Relaxed point defects in Zn3S5Be2 (Cm)

Each is one defect in a periodic cell, named by the atoms that it adds and removes. Nearby atoms may have rearranged, and its site needn't be the most stable one. Unless it was free, the lattice is the bulk crystal's, which may come from another functional.

One interstitial Zn atom (Be16S40Zn25, charge +2), loosely relaxed in r2SCAN:
81
Lattice="1.0226 7.3037 -7.2674 -1.0226 7.3037 7.2674 13.0976 1.8259 0" pbc="T T T"
Zn 3.747 7.293 -6.845
S 10.062 9.087 -5.87
Zn 0.761 5.459 -5.335
Zn 0.946 9.13 -5.299
S 2.182 7.26 -5.122
Be 5.931 5.466 -4.633
Be 5.917 9.124 -4.636
S 7.085 7.304 -4.41
S 7.07 10.951 -4.382
Be 10.983 5.474 -3.977
Be 10.957 9.029 -3.884
S 12.142 7.284 -3.776
S 12.159 10.954 -3.71
Be 3.225 7.293 -3.29
Be 3.225 10.963 -3.292
S 4.368 5.468 -3.198
S 4.36 9.128 -3.198
Be 8.232 7.307 -2.624
Be 8.231 10.955 -2.6
S 9.409 5.478 -2.543
S 9.41 9.123 -2.492
S 9.411 12.787 -2.488
Zn 0.391 5.485 -1.88
S 1.796 3.659 -1.715
S 1.816 7.288 -1.71
Zn 0.491 9.135 -1.72
S 1.816 10.978 -1.716
Zn 5.467 5.484 -1.163
Zn 5.479 9.139 -1.169
Zn 5.484 12.773 -1.169
S 6.871 3.651 -1.034
S 6.874 7.3 -1.026
S 6.887 10.954 -0.999
Zn 10.528 5.607 -0.561
Zn 10.502 9.126 -0.434
Zn 10.502 12.777 -0.424
S 11.913 3.655 -0.213
S 11.929 7.331 -0.189
S 11.887 10.95 -0.211
S 11.925 14.581 -0.185
Zn 2.711 3.661 0.427
Zn 2.709 10.957 0.443
Zn 2.707 7.305 0.457
S 4.077 1.829 0.69
S 4.09 5.48 0.694
S 4.086 9.129 0.687
S 4.099 12.775 0.689
Zn 7.51 3.645 1.146
Zn 7.573 7.424 1.141
Zn 7.57 14.466 1.138
Zn 7.687 10.942 1.169
Zn 10.34 3.643 1.426
S 9.041 5.506 1.398
S 9.077 9.115 1.391
S 9.073 12.776 1.396
Zn -0.269 5.496 1.929
Zn 12.828 10.948 1.893
S 1.15 3.695 2.149
S 1.125 7.306 2.147
S 1.123 10.943 2.138
Be 4.9 5.48 2.635
Be 4.902 9.137 2.631
S 6.074 10.951 2.845
S 6.063 7.299 2.858
Be 9.959 9.129 3.287
Be 9.934 5.575 3.385
S 11.117 7.321 3.491
S 11.107 10.953 3.467
Be 2.182 7.304 3.964
Be 2.178 10.956 3.957
S 3.344 5.484 4.072
S 3.334 9.132 4.064
Be 7.208 7.298 4.644
Be 7.207 10.954 4.631
S 8.386 9.127 4.724
Zn -0.549 9.133 5.248
Zn -0.636 5.48 5.389
S 0.77 7.3 5.551
Zn 4.434 9.131 6.095
S 5.848 7.313 6.241
Zn 9.506 9.007 6.703

One interstitial Zn atom (Be16S40Zn25, charge +1, atomic moments summing to 0.6 μB), loosely relaxed in r2SCAN:
81
Lattice="1.0226 7.3037 -7.2674 -1.0226 7.3037 7.2674 13.0976 1.8259 0" pbc="T T T"
Zn 3.745 7.285 -6.854
S 10.014 9.036 -5.838
Zn 0.924 9.119 -5.381
Zn 0.753 5.466 -5.343
S 2.188 7.26 -5.124
Be 5.93 5.467 -4.623
Be 5.914 9.123 -4.629
S 7.061 7.295 -4.38
S 7.069 10.948 -4.378
Be 10.99 5.463 -3.965
Be 10.943 9.039 -3.911
S 12.138 7.285 -3.778
S 12.142 10.958 -3.788
Be 3.212 7.29 -3.29
Be 3.21 10.957 -3.298
S 4.376 5.476 -3.192
S 4.35 9.126 -3.195
Be 8.232 7.301 -2.599
Be 8.229 10.955 -2.592
S 9.419 5.472 -2.522
S 9.409 9.123 -2.484
S 9.402 12.79 -2.464
Zn 0.364 5.47 -1.869
Zn 0.435 9.13 -1.809
S 1.834 3.691 -1.735
S 1.791 7.289 -1.719
S 1.801 10.961 -1.721
Zn 5.49 5.479 -1.156
Zn 5.472 9.138 -1.169
Zn 5.486 12.779 -1.165
S 6.886 3.649 -1.006
S 6.868 7.313 -1.001
S 6.879 10.954 -0.991
Zn 10.53 5.456 -0.509
Zn 10.497 9.102 -0.423
Zn 10.504 12.778 -0.409
S 12.154 3.599 -0.321
S 11.887 7.273 -0.189
S 11.887 10.937 -0.227
S 11.908 14.596 -0.185
Zn 2.711 3.664 0.422
Zn 2.709 7.3 0.432
Zn 2.701 10.962 0.434
S 4.074 1.825 0.692
S 4.099 5.48 0.693
S 4.078 9.133 0.689
S 4.1 12.77 0.692
Zn 7.569 3.663 1.181
Zn 7.549 7.468 1.195
Zn 7.677 10.963 1.184
Zn 7.577 14.488 1.191
Zn 10.306 3.685 1.27
S 9.073 9.155 1.403
S 9.071 12.774 1.409
S 8.927 5.617 1.467
Zn 12.817 7.311 1.916
Zn -0.258 9.118 1.871
S 1.148 3.685 2.142
S 1.134 7.294 2.129
S 1.125 10.948 2.135
Be 4.906 5.478 2.639
Be 4.888 9.147 2.645
S 6.022 7.327 2.897
S 6.068 10.954 2.862
Be 9.965 9.145 3.296
Be 9.896 5.583 3.366
S 11.113 7.325 3.492
S 11.137 10.954 3.45
Be 2.205 7.281 3.943
Be 2.192 10.973 3.953
S 3.354 5.464 4.067
S 3.329 9.136 4.073
Be 7.201 7.31 4.669
S 8.396 9.133 4.745
Be 7.217 10.956 4.652
Zn -0.451 9.119 5.213
Zn -0.646 5.477 5.393
S 0.825 7.254 5.521
Zn 4.448 9.135 6.102
S 5.845 7.311 6.273
Zn 9.527 9.096 6.746

S in place of one Zn atom (Be16S41Zn23, charge +2), loosely relaxed in r2SCAN:
80
Lattice="1.0226 7.3037 -7.2674 -1.0226 7.3037 7.2674 13.0976 1.8259 0" pbc="T T T"
Zn 3.713 7.307 -6.833
S 8.869 7.301 -6.102
S 10.093 9.012 -5.886
Zn 0.788 5.473 -5.33
Zn 0.774 9.11 -5.345
S 2.162 7.297 -5.111
Be 5.911 5.457 -4.607
Be 5.913 9.15 -4.607
S 7.092 10.947 -4.386
S 7.007 7.308 -4.225
Be 11.029 5.523 -3.828
S 12.165 7.302 -3.754
Be 11.027 9.079 -3.825
S 12.118 10.911 -3.808
Be 3.19 7.304 -3.277
Be 3.187 10.957 -3.293
S 4.359 5.479 -3.168
S 4.357 9.129 -3.171
Be 8.255 10.953 -2.607
S 9.43 5.487 -2.478
Be 8.247 7.305 -2.512
S 9.426 9.124 -2.481
S 9.439 12.778 -2.533
Zn 0.374 9.124 -1.879
Zn 0.408 5.465 -1.829
S 1.8 3.635 -1.697
S 1.783 7.308 -1.695
S 1.786 10.949 -1.712
Zn 5.456 12.758 -1.155
Zn 5.486 5.48 -1.139
Zn 5.487 9.125 -1.146
S 6.899 3.639 -1.009
S 6.894 10.969 -1.006
S 6.886 7.303 -0.945
Zn 10.616 12.798 -0.566
Zn 10.523 5.478 -0.407
Zn 10.52 9.119 -0.412
S 11.884 3.635 -0.183
S 11.902 7.301 -0.182
S 11.888 10.956 -0.184
S 11.937 14.604 -0.182
Zn 2.708 3.643 0.449
Zn 2.704 10.967 0.433
Zn 2.701 7.315 0.456
S 4.103 1.811 0.705
S 4.084 5.476 0.7
S 4.088 9.142 0.697
S 4.1 12.797 0.704
Zn 7.582 3.697 1.167
Zn 7.716 7.3 1.194
Zn 7.602 10.913 1.163
S 9.068 5.424 1.406
S 9.067 9.17 1.4
S 9.092 12.879 1.388
Zn -0.259 5.472 1.926
Zn -0.247 9.149 1.923
S 1.126 3.639 2.147
S 1.117 7.308 2.15
S 1.145 10.959 2.152
Be 4.904 5.483 2.637
Be 4.91 9.131 2.632
S 6.074 7.304 2.838
S 6.076 10.967 2.873
Be 9.979 5.462 3.29
Be 9.976 9.144 3.283
S 11.107 7.305 3.475
S 11.098 10.993 3.46
Be 2.163 7.309 3.972
Be 2.175 10.951 3.983
S 3.338 5.487 4.079
S 3.347 9.124 4.077
Be 7.282 7.302 4.557
S 8.412 9.134 4.729
Be 7.236 10.966 4.655
Zn -0.626 5.475 5.361
Zn -0.653 9.137 5.385
S 0.755 7.311 5.552
S 5.866 7.307 6.095
Zn 4.437 9.161 6.108
Zn 9.591 9.099 6.69

S in place of one Zn atom (Be16S41Zn23, charge +1, atomic moments summing to 0.7 μB), relaxed in r2SCAN:
80
Lattice="1.0226 7.3037 -7.2674 -1.0226 7.3037 7.2674 13.0976 1.8259 0" pbc="T T T"
Zn 3.726 7.307 -6.83
S 10.22 9.079 -5.863
S 9.08 7.29 -5.837
Zn 0.777 5.474 -5.337
Zn 0.769 9.121 -5.345
S 2.158 7.299 -5.115
Be 5.886 5.483 -4.602
Be 5.887 9.128 -4.602
S 7.09 10.938 -4.4
S 6.909 7.309 -4.227
Be 11.046 5.489 -3.859
Be 11.043 9.115 -3.857
S 12.169 7.303 -3.751
S 12.142 10.945 -3.785
Be 3.187 7.304 -3.277
Be 3.176 10.966 -3.293
S 4.33 5.46 -3.162
S 4.328 9.15 -3.164
Be 8.194 7.304 -2.568
Be 8.252 10.951 -2.617
S 9.423 5.488 -2.506
S 9.42 9.12 -2.507
S 9.423 12.782 -2.539
Zn 0.388 9.123 -1.873
Zn 0.395 5.463 -1.833
S 1.789 3.637 -1.699
S 1.784 7.299 -1.694
S 1.778 10.958 -1.711
Zn 5.49 9.131 -1.155
Zn 5.473 12.792 -1.161
Zn 5.487 5.48 -1.145
S 6.895 3.64 -1.009
S 6.893 10.972 -1.01
S 6.883 7.303 -0.946
Zn 10.619 12.784 -0.581
Zn 10.5 5.48 -0.428
Zn 10.504 9.117 -0.436
S 11.895 3.656 -0.187
S 11.888 7.298 -0.185
S 11.9 10.94 -0.191
S 11.938 14.607 -0.197
Zn 2.7 3.645 0.445
Zn 2.699 10.965 0.431
Zn 2.704 7.315 0.453
S 4.088 1.824 0.7
S 4.078 5.475 0.694
S 4.085 9.143 0.691
S 4.087 12.785 0.698
Zn 7.611 3.656 1.164
Zn 7.707 7.305 1.194
Zn 7.622 10.933 1.159
S 9.063 5.428 1.4
S 9.075 9.168 1.398
S 9.217 12.811 1.395
Zn 12.824 7.306 1.918
Zn -0.255 9.135 1.921
S 1.115 3.653 2.143
S 1.122 7.303 2.147
S 1.13 10.953 2.146
Be 4.904 5.478 2.63
Be 4.908 9.136 2.628
S 6.067 7.304 2.822
S 6.073 10.979 2.863
Be 9.966 5.469 3.291
Be 9.966 9.136 3.293
S 11.101 7.304 3.473
S 11.119 10.96 3.484
Be 2.176 7.307 3.967
Be 2.162 10.945 3.981
S 3.334 5.477 4.068
S 3.34 9.133 4.069
Be 7.205 7.306 4.595
Be 7.23 10.964 4.649
S 8.4 9.131 4.733
Zn -0.63 5.485 5.36
Zn -0.64 9.126 5.395
S 0.769 7.307 5.552
S 5.83 7.306 6.121
Zn 4.455 9.125 6.108
Zn 9.581 9.119 6.703

S in place of one Be atom (Be15S41Zn24, charge +2), loosely relaxed in r2SCAN:
80
Lattice="1.0226 7.3037 -7.2674 -1.0226 7.3037 7.2674 13.0976 1.8259 0" pbc="T T T"
Zn 3.699 7.299 -6.835
S 10.11 9.142 -5.857
Zn 0.798 9.13 -5.355
Zn 13.84 7.301 -5.341
S 2.159 7.29 -5.121
Be 5.867 9.283 -4.641
S 7.018 7.302 -4.478
S 7.105 10.995 -4.414
Be 11.051 9.178 -3.992
S 12.111 7.302 -3.775
S 12.183 10.988 -3.801
Be 3.179 7.3 -3.307
Be 3.183 10.998 -3.315
S 4.353 5.463 -3.203
S 4.346 9.147 -3.214
S 8.193 7.301 -2.661
Be 8.247 11.114 -2.617
S 9.574 5.116 -2.465
S 9.574 9.495 -2.476
S 9.46 12.852 -2.503
Zn 0.374 5.476 -1.887
Zn 0.403 9.149 -1.893
S 1.794 3.65 -1.722
S 1.787 7.301 -1.733
S 1.811 10.972 -1.721
Zn 5.415 5.322 -1.189
Zn 5.409 9.288 -1.201
Zn 5.48 12.795 -1.167
S 6.854 7.304 -1.092
S 6.908 3.626 -1
S 6.905 10.982 -1.001
Zn 10.58 5.433 -0.368
Zn 10.58 9.172 -0.383
Zn 10.534 12.792 -0.422
S 11.941 3.613 -0.185
S 11.891 7.302 -0.211
S 11.947 10.988 -0.194
S 11.922 14.602 -0.187
Zn 2.691 3.665 0.418
Zn 2.682 7.298 0.401
Zn 2.689 10.959 0.426
S 4.09 1.823 0.692
S 4.107 5.49 0.672
S 4.096 9.116 0.667
S 4.102 12.788 0.697
Zn 7.796 14.61 1.098
Zn 7.692 3.639 1.177
Zn 7.689 10.956 1.18
Zn 7.806 7.3 1.326
S 9.09 5.451 1.398
S 9.093 9.148 1.39
S 9.081 12.765 1.413
Zn -0.268 5.49 1.899
Zn -0.224 9.121 1.907
S 1.138 3.669 2.125
S 1.153 7.294 2.13
S 1.137 10.96 2.14
Be 4.917 5.493 2.624
Be 4.913 9.114 2.619
Be 4.848 12.629 2.634
S 6.08 7.303 2.839
S 6.081 10.913 2.856
Be 9.999 5.496 3.307
Be 9.999 9.115 3.302
Be 10.026 12.731 3.28
S 11.138 7.306 3.47
S 11.163 10.924 3.468
Be 2.182 7.3 3.961
Be 2.16 10.925 3.961
S 3.358 5.487 4.064
S 3.353 9.122 4.064
Be 7.24 7.305 4.657
Be 7.227 10.798 4.652
S 8.438 9.06 4.763
Zn -0.643 5.484 5.388
Zn -0.627 9.118 5.387
S 0.786 7.297 5.547
Zn 4.456 9.125 6.099
S 5.86 7.309 6.26
Zn 9.513 9.108 6.841

S in place of one Be atom (Be15S41Zn24, charge -2), loosely relaxed in r2SCAN:
80
Lattice="1.0226 7.3037 -7.2674 -1.0226 7.3037 7.2674 13.0976 1.8259 0" pbc="T T T"
Zn 3.836 7.313 -6.767
Zn 8.807 7.239 -6.019
S 10.1 9.135 -5.817
Zn 0.759 5.496 -5.281
S 6.581 7.878 -5.252
Zn 0.821 9.129 -5.311
S 2.215 7.297 -5.087
Be 5.74 9.54 -4.656
S 7.597 6.601 -3.992
Be 10.957 9.184 -3.897
S 12.102 7.304 -3.776
S 12.196 10.971 -3.782
Be 3.22 3.68 -3.274
Be 3.267 7.31 -3.277
S 4.421 5.461 -3.151
Be 3.178 11.008 -3.234
S 4.334 9.223 -3.122
Be 8.317 10.985 -2.566
S 9.457 9.265 -2.503
S 9.478 12.803 -2.468
S 9.585 5.18 -2.439
Zn 0.317 5.522 -1.898
Zn 0.395 9.127 -1.874
S 1.728 3.703 -1.764
S 1.812 7.302 -1.714
S 1.769 10.979 -1.676
Zn 5.579 5.542 -1.101
Zn 5.577 9.088 -1.106
Zn 5.523 12.775 -1.101
S 6.917 3.634 -0.971
S 6.925 10.966 -0.964
S 6.929 7.319 -0.907
Zn 10.467 9.134 -0.48
Zn 10.521 1.821 -0.357
Zn 10.515 5.424 -0.396
Zn 10.588 12.738 -0.416
S 11.885 7.298 -0.186
S 11.967 10.914 -0.171
S 11.967 3.617 -0.131
S 11.933 14.605 -0.136
Zn 2.54 3.872 0.38
Zn 2.709 7.341 0.44
Zn 2.717 10.947 0.45
S 3.873 2.069 0.573
S 4.08 5.535 0.717
S 4.089 9.132 0.719
S 4.126 12.713 0.752
Zn 7.671 3.647 1.219
Zn 7.656 7.299 1.203
Zn 7.733 10.901 1.21
S 9.088 5.465 1.448
S 9.124 9.085 1.438
S 9.184 12.688 1.401
Zn 12.8 7.337 1.913
Zn -0.217 9.124 1.927
S 1.109 3.706 2.191
S 1.159 7.295 2.168
S 1.147 10.969 2.166
Be 4.905 5.553 2.675
Be 4.919 9.055 2.67
Be 5.085 12.575 2.748
S 6.067 3.82 2.904
S 6.078 7.294 2.916
S 6.132 10.741 2.907
Be 9.989 5.47 3.326
Be 9.997 9.093 3.329
Be 9.988 12.664 3.357
S 11.147 7.292 3.517
S 11.203 10.882 3.489
Be 2.18 7.316 4.015
S 3.339 5.51 4.131
S 3.342 9.127 4.116
Be 7.251 7.27 4.692
Be 7.325 10.832 4.714
S 8.468 9.028 4.818
Zn -0.649 5.508 5.435
Zn -0.631 9.113 5.419
S 0.796 7.301 5.608
Zn 4.48 9.139 6.176
S 5.905 7.293 6.28

S in place of one Be atom (Be15S41Zn24, charge -4), loosely relaxed in r2SCAN:
80
Lattice="1.0226 7.3037 -7.2674 -1.0226 7.3037 7.2674 13.0976 1.8259 0" pbc="T T T"
Zn 3.782 7.296 -6.828
S 10.109 9.162 -5.922
Zn 8.654 7.304 -5.753
Zn 0.768 5.484 -5.358
Zn 0.888 9.164 -5.308
S 2.226 7.283 -5.112
S 6.536 7.305 -4.8
Be 5.78 5.461 -4.707
Be 5.779 9.149 -4.714
S 7.09 10.953 -4.405
S 12.296 11.146 -3.862
Be 10.45 5.97 -3.83
S 12.202 7.327 -3.82
Be 10.455 8.673 -3.837
S 9.106 7.319 -3.411
Be 3.206 7.293 -3.278
Be 3.209 10.986 -3.295
S 4.328 5.442 -3.156
S 4.322 9.168 -3.166
Be 8.285 11.102 -2.567
S 9.41 12.936 -2.512
S 9.893 4.687 -2.327
S 9.89 9.94 -2.314
Zn 0.308 5.506 -1.909
Zn 0.323 9.159 -1.932
S 1.718 3.657 -1.768
S 1.784 10.961 -1.752
S 1.775 7.315 -1.716
Zn 5.59 5.532 -1.18
Zn 5.571 9.075 -1.175
Zn 5.516 12.791 -1.13
S 6.886 3.637 -0.997
S 6.921 7.309 -0.985
S 6.884 10.967 -0.985
Zn 10.527 12.729 -0.45
Zn 10.526 5.402 -0.33
Zn 10.518 9.191 -0.324
S 11.871 7.301 -0.188
S 11.925 14.605 -0.204
S 12.052 3.598 -0.105
S 12.047 10.996 -0.109
Zn 2.647 3.76 0.327
Zn 2.751 7.292 0.392
Zn 2.632 10.864 0.376
S 3.961 1.944 0.583
S 3.977 12.659 0.596
S 4.125 5.482 0.66
S 4.095 9.123 0.673
Zn 7.629 7.313 1.149
Zn 7.706 3.641 1.189
Zn 7.703 10.974 1.205
S 9.097 12.752 1.349
S 9.053 5.499 1.443
S 9.053 9.116 1.451
Zn 12.825 7.313 1.902
Zn -0.156 9.062 1.958
S 1.204 3.723 2.12
S 1.236 7.24 2.125
S 1.158 10.952 2.148
Be 4.936 5.463 2.622
Be 4.919 9.146 2.628
S 6.036 7.308 2.865
S 6.062 10.958 2.872
Be 10.01 5.5 3.318
Be 10.006 9.089 3.323
S 11.281 10.723 3.424
S 11.146 7.298 3.474
Be 2.214 7.283 3.972
Be 2.155 10.957 3.982
S 3.379 5.477 4.081
S 3.344 9.132 4.079
Be 7.174 7.307 4.685
Be 7.273 10.813 4.697
S 8.392 8.979 4.766
Zn -0.681 9.063 5.349
Zn -0.644 5.491 5.383
S 0.816 7.282 5.55
Zn 4.487 9.115 6.129
S 5.847 7.304 6.309
Zn 9.504 9.173 6.833

S in place of one Be atom (Be15S41Zn24, charge +1, atomic moments summing to 0.7 μB), relaxed in r2SCAN:
80
Lattice="1.0226 7.3037 -7.2674 -1.0226 7.3037 7.2674 13.0976 1.8259 0" pbc="T T T"
Zn 3.712 7.294 -6.849
Zn 8.818 7.299 -6.135
S 10.114 9.141 -5.847
Zn 0.826 9.127 -5.358
Zn 13.843 7.305 -5.34
S 2.182 7.284 -5.123
Be 5.851 9.268 -4.665
S 6.904 7.305 -4.515
S 7.115 10.973 -4.412
Be 11.058 9.194 -3.964
S 12.133 7.306 -3.779
S 12.21 11.003 -3.829
Be 3.189 7.299 -3.302
Be 3.188 10.999 -3.312
S 4.345 5.446 -3.204
S 4.339 9.163 -3.21
S 7.926 7.285 -2.668
Be 8.308 11.062 -2.615
S 9.662 5.118 -2.454
S 9.651 9.487 -2.463
S 9.462 12.849 -2.507
Zn 0.373 5.481 -1.889
Zn 0.389 9.146 -1.902
S 1.785 3.648 -1.731
S 1.795 7.306 -1.731
S 1.801 10.969 -1.73
Zn 5.404 5.315 -1.174
Zn 5.384 9.306 -1.169
Zn 5.511 12.786 -1.161
S 6.929 3.638 -1.009
S 6.66 7.315 -1.019
S 6.925 10.971 -1.01
Zn 10.593 5.432 -0.387
Zn 10.59 9.173 -0.4
Zn 10.53 12.791 -0.42
S 11.962 3.6 -0.172
S 11.911 7.304 -0.199
S 11.963 11 -0.183
S 11.927 14.606 -0.187
Zn 2.666 3.665 0.407
Zn 2.704 7.297 0.402
Zn 2.657 10.967 0.421
S 4.072 1.838 0.663
S 4.089 5.466 0.692
S 4.064 9.145 0.697
S 4.089 12.769 0.671
Zn 7.701 3.645 1.175
Zn 7.697 10.95 1.177
Zn 7.772 7.313 1.278
S 9.09 5.47 1.386
S 9.099 9.141 1.383
S 9.09 12.758 1.427
Zn -0.262 5.494 1.901
Zn -0.204 9.102 1.901
S 1.143 3.677 2.132
S 1.178 7.283 2.132
S 1.128 10.958 2.144
Be 4.929 5.476 2.631
Be 4.922 9.134 2.63
Be 4.836 12.647 2.611
S 6.078 7.305 2.843
S 6.092 10.935 2.861
Be 9.999 5.497 3.296
Be 10 9.111 3.295
Be 10.043 12.714 3.309
S 11.191 10.902 3.443
S 11.141 7.305 3.468
Be 2.196 7.298 3.966
Be 2.157 10.927 3.959
S 3.37 5.486 4.074
S 3.357 9.126 4.071
Be 7.255 7.303 4.657
Be 7.291 10.85 4.654
S 8.439 9.061 4.757
Zn -0.645 5.484 5.385
Zn -0.638 9.115 5.38
S 0.788 7.298 5.54
Zn 4.484 9.135 6.097
S 5.875 7.309 6.273
Zn 9.507 9.113 6.841

S in place of one Be atom (Be15S41Zn24, charge -1, atomic moments summing to 0.7 μB), loosely relaxed in r2SCAN:
80
Lattice="1.0226 7.3037 -7.2674 -1.0226 7.3037 7.2674 13.0976 1.8259 0" pbc="T T T"
Zn 3.8 7.291 -6.768
S 10.179 9.212 -5.856
Zn 0.744 5.488 -5.286
Zn 0.807 9.129 -5.305
S 6.857 7.742 -5.159
S 2.192 7.292 -5.087
Be 5.851 9.466 -4.711
Be 6.046 5.26 -4.408
Be 10.994 5.413 -3.908
Be 10.973 9.197 -3.895
S 12.1 7.31 -3.766
S 12.197 10.984 -3.762
S 7.488 6.626 -3.593
Be 3.238 7.305 -3.276
Be 3.21 10.98 -3.259
S 4.396 9.171 -3.185
S 4.369 5.441 -3.111
Be 8.321 10.988 -2.579
S 9.454 9.263 -2.516
S 9.469 12.811 -2.469
S 9.577 5.172 -2.425
Zn 0.335 5.506 -1.889
Zn 0.384 9.151 -1.844
S 1.742 3.676 -1.746
S 1.798 7.313 -1.707
S 1.813 10.963 -1.678
Zn 5.502 5.486 -1.05
Zn 5.548 9.108 -1.133
Zn 5.498 12.759 -1.08
S 6.911 3.631 -0.974
S 6.918 10.962 -0.978
S 6.845 7.288 -0.88
Zn 10.466 9.147 -0.491
Zn 10.538 5.453 -0.382
Zn 10.525 12.772 -0.383
S 11.892 7.323 -0.187
S 11.919 10.951 -0.166
S 11.984 3.646 -0.143
S 11.935 14.598 -0.149
Zn 2.575 3.771 0.396
Zn 2.698 7.332 0.444
Zn 2.716 10.962 0.466
S 3.964 1.979 0.6
S 4.041 5.497 0.746
S 4.082 9.133 0.7
S 4.134 12.731 0.805
Zn 7.867 14.711 1.004
Zn 7.704 3.688 1.199
Zn 7.704 7.306 1.205
Zn 7.701 10.922 1.2
S 9.11 9.123 1.423
S 9.052 12.791 1.442
S 9.111 5.492 1.45
Zn 12.813 7.32 1.912
Zn -0.231 9.12 1.916
S 1.123 3.681 2.186
S 1.146 7.294 2.169
S 1.13 10.964 2.163
Be 4.912 9.059 2.643
Be 4.907 5.534 2.675
S 6.09 3.799 2.879
S 6.081 7.293 2.873
S 6.119 10.762 2.911
Be 10.001 5.484 3.34
Be 10 9.114 3.314
S 11.151 7.305 3.511
S 11.177 10.917 3.473
Be 2.169 7.295 4.011
Be 2.167 10.957 3.986
S 3.348 5.494 4.136
S 3.325 9.117 4.081
Be 7.257 7.276 4.639
Be 7.31 10.813 4.711
S 8.469 9.033 4.8
Zn -0.632 5.472 5.42
Zn -0.635 9.112 5.398
S 0.789 7.294 5.61
Zn 4.467 9.15 6.102
S 5.871 7.305 6.19
Zn 9.565 9.147 6.86

S in place of one Be atom (Be15S41Zn24, charge -3, atomic moments summing to 0.7 μB), relaxed in r2SCAN:
80
Lattice="1.0226 7.3037 -7.2674 -1.0226 7.3037 7.2674 13.0976 1.8259 0" pbc="T T T"
Zn 3.749 7.307 -6.852
Zn 8.568 7.308 -6.045
S 10.045 9.088 -5.845
Zn 0.843 5.479 -5.42
Zn 0.836 9.162 -5.33
S 2.218 7.31 -5.126
Be 5.862 5.515 -4.678
Be 5.86 9.105 -4.69
S 6.822 7.312 -4.602
S 7.07 10.977 -4.41
S 12.293 7.311 -3.871
S 12.261 11.115 -3.852
Be 10.591 5.988 -3.844
Be 10.583 8.623 -3.838
Be 3.205 7.304 -3.283
Be 3.208 10.967 -3.31
S 4.343 5.464 -3.175
S 4.347 9.152 -3.181
S 9.382 7.287 -2.869
Be 8.223 11.146 -2.599
S 9.425 12.922 -2.492
S 9.783 4.732 -2.399
S 9.741 9.856 -2.397
Zn 0.333 5.489 -1.899
Zn 0.324 9.166 -1.929
S 1.743 3.645 -1.749
S 1.769 7.318 -1.722
S 1.798 10.962 -1.743
Zn 5.565 5.521 -1.173
Zn 5.549 9.099 -1.161
Zn 5.469 12.785 -1.146
S 6.883 3.621 -0.984
S 6.865 7.315 -0.964
S 6.875 10.996 -0.977
Zn 10.51 5.425 -0.375
Zn 10.496 9.166 -0.386
Zn 10.503 12.776 -0.397
S 11.884 7.301 -0.199
S 11.927 14.609 -0.22
S 11.983 3.593 -0.135
S 11.974 10.996 -0.141
Zn 2.668 3.711 0.362
Zn 2.74 7.295 0.39
Zn 2.671 10.907 0.388
S 4.012 1.889 0.627
S 4.017 12.727 0.645
S 4.103 5.471 0.659
S 4.084 9.132 0.676
Zn 7.627 7.312 1.143
Zn 7.701 3.642 1.212
Zn 7.703 10.974 1.216
S 9.054 5.491 1.429
S 9.056 9.123 1.431
S 9.034 12.828 1.414
Zn -0.264 5.49 1.891
Zn -0.19 9.072 1.929
S 1.181 3.7 2.118
S 1.213 7.259 2.115
S 1.168 10.936 2.131
Be 4.913 5.477 2.611
Be 4.907 9.137 2.62
S 6.04 7.306 2.863
S 6.049 10.943 2.864
Be 10.013 5.495 3.307
Be 10.012 9.097 3.307
S 11.254 10.76 3.42
S 11.141 7.298 3.457
Be 2.193 7.29 3.962
Be 2.161 10.966 3.97
S 3.355 5.477 4.069
S 3.331 9.134 4.066
Be 7.194 7.305 4.659
Be 7.215 10.772 4.668
S 8.406 8.987 4.782
Zn -0.692 9.073 5.345
Zn -0.644 5.481 5.355
S 0.795 7.286 5.542
Zn 4.45 9.136 6.105
S 5.814 7.308 6.243
Zn 9.469 9.131 6.887

Zn in place of one S atom (Be16S39Zn25, charge +4), loosely relaxed in r2SCAN:
80
Lattice="1.0226 7.3037 -7.2674 -1.0226 7.3037 7.2674 13.0976 1.8259 0" pbc="T T T"
Zn 3.73 7.309 -6.791
Zn 8.407 7.668 -6.129
S 10.112 9.094 -5.863
Zn 0.753 9.146 -5.356
Zn 0.788 5.49 -5.311
S 2.134 7.322 -5.112
Be 5.898 5.495 -4.625
Be 5.897 9.16 -4.619
S 7.067 7.302 -4.376
S 7.092 10.958 -4.417
Be 10.968 9.139 -3.957
S 12.135 7.315 -3.771
S 12.111 10.968 -3.786
Be 11.195 5.566 -3.386
Be 3.242 3.68 -3.264
Be 3.201 7.315 -3.297
Be 3.193 10.979 -3.303
S 4.367 5.503 -3.176
S 4.339 9.15 -3.193
Be 8.23 10.94 -2.651
Be 8.228 7.329 -2.608
S 9.383 12.789 -2.583
S 9.401 5.495 -2.499
S 9.399 9.137 -2.546
Zn 0.544 9.148 -2.09
Zn 0.419 5.501 -1.852
S 1.832 3.702 -1.687
S 1.803 7.317 -1.69
S 1.786 10.993 -1.704
Zn 0.569 1.847 -1.604
Zn 5.479 5.484 -1.15
Zn 5.444 9.133 -1.185
Zn 5.425 12.796 -1.155
S 6.884 3.656 -0.983
S 6.877 7.333 -1.011
S 6.877 10.989 -1.038
Zn 10.861 12.881 -0.939
Zn 10.522 8.989 -0.598
Zn 10.511 5.475 -0.403
S 11.89 3.652 -0.203
S 11.922 7.285 -0.187
S 11.882 10.971 -0.185
S 11.915 14.647 -0.151
Zn 2.72 10.973 0.425
Zn 2.724 3.684 0.482
Zn 2.731 7.319 0.453
S 4.083 1.835 0.699
S 4.105 5.501 0.706
S 4.093 9.153 0.702
S 4.086 12.79 0.708
Zn 7.244 10.572 1.103
Zn 7.687 3.648 1.182
Zn 7.513 7.126 1.154
S 9.066 5.493 1.378
S 9.045 9.148 1.402
Zn 10.4 10.92 1.462
Zn -0.262 5.466 1.934
Zn 0 9.165 2.01
S 1.113 3.656 2.148
S 1.149 7.269 2.161
S 1.184 11.026 2.167
Be 4.902 5.478 2.649
Be 4.865 9.129 2.662
S 6.052 7.325 2.886
S 6.04 10.972 2.923
Be 9.95 5.494 3.253
Be 9.899 9.025 3.426
S 11.105 7.307 3.494
S 11.116 11.017 3.572
Be 2.205 7.303 3.989
S 3.338 5.481 4.074
S 3.327 9.137 4.09
Be 7.202 7.329 4.659
Be 7.21 10.939 4.701
S 8.375 9.128 4.799
Zn -0.631 5.513 5.394
S 0.798 7.291 5.572
Zn 4.447 9.14 6.106
S 5.858 7.276 6.265
Zn 9.474 9.14 6.839
